Relaxed crystal structures

Co4As3S5 (R3), relaxed in r2SCAN:
{"group": "R3", "cell": {"a": 7.859, "c": 9.587}, "sites": [["Co", "3a", 0, 0, 0], ["Co", "9b", 0.0006, 0.5067, 0.9919], ["As", "9b", 0.0073, 0.2519, 0.8671], ["S", "3a", 0, 0, 0.378], ["S", "3a", 0, 0, 0.6058], ["S", "9b", 0.0909, 0.6772, 0.7876]]}

CsCo2S4 (I4/m), relaxed in r2SCAN:
{"group": "I4/m", "cell": {"a": 8.176, "c": 5.264}, "sites": [["Cs", "2a", 0, 0, 0], ["Co", "4d", 0, 0.5, 0.25], ["S", "8h", 0.1843, 0.4023, 0]]}

KCoS2 (C2/c), relaxed in r2SCAN:
{"group": "C2/c", "cell": {"a": 6.989, "b": 11.157, "c": 5.367, "beta": 113.14}, "sites": [["K", "4e", 0, 0.3593, 0.25], ["Co", "4e", 0, 0.9967, 0.25], ["S", "8f", 0.1915, 0.1084, 0.103]]}

CsCoS2 (Cmce), relaxed in r2SCAN:
{"group": "Cmce", "cell": {"a": 7.065, "b": 13.516, "c": 9.557}, "sites": [["Cs", "8f", 0, 0.1517, 0.0673], ["Co", "8f", 0, 0.0475, 0.6377], ["S", "8e", 0.25, 0.4081, 0.25], ["S", "8f", 0, 0.1108, 0.4242]]}

KCoS2 (P21/c), relaxed in r2SCAN:
{"group": "P2_1/c", "cell": {"a": 7.245, "b": 9.629, "c": 6.489, "beta": 120.82}, "sites": [["K", "4e", 0.3226, 0.8932, 0.6963], ["Co", "4e", 0.0854, 0.1297, 0.0071], ["S", "4e", 0.2544, 0.9336, 0.1707], ["S", "4e", 0.1775, 0.3048, 0.2507]]}
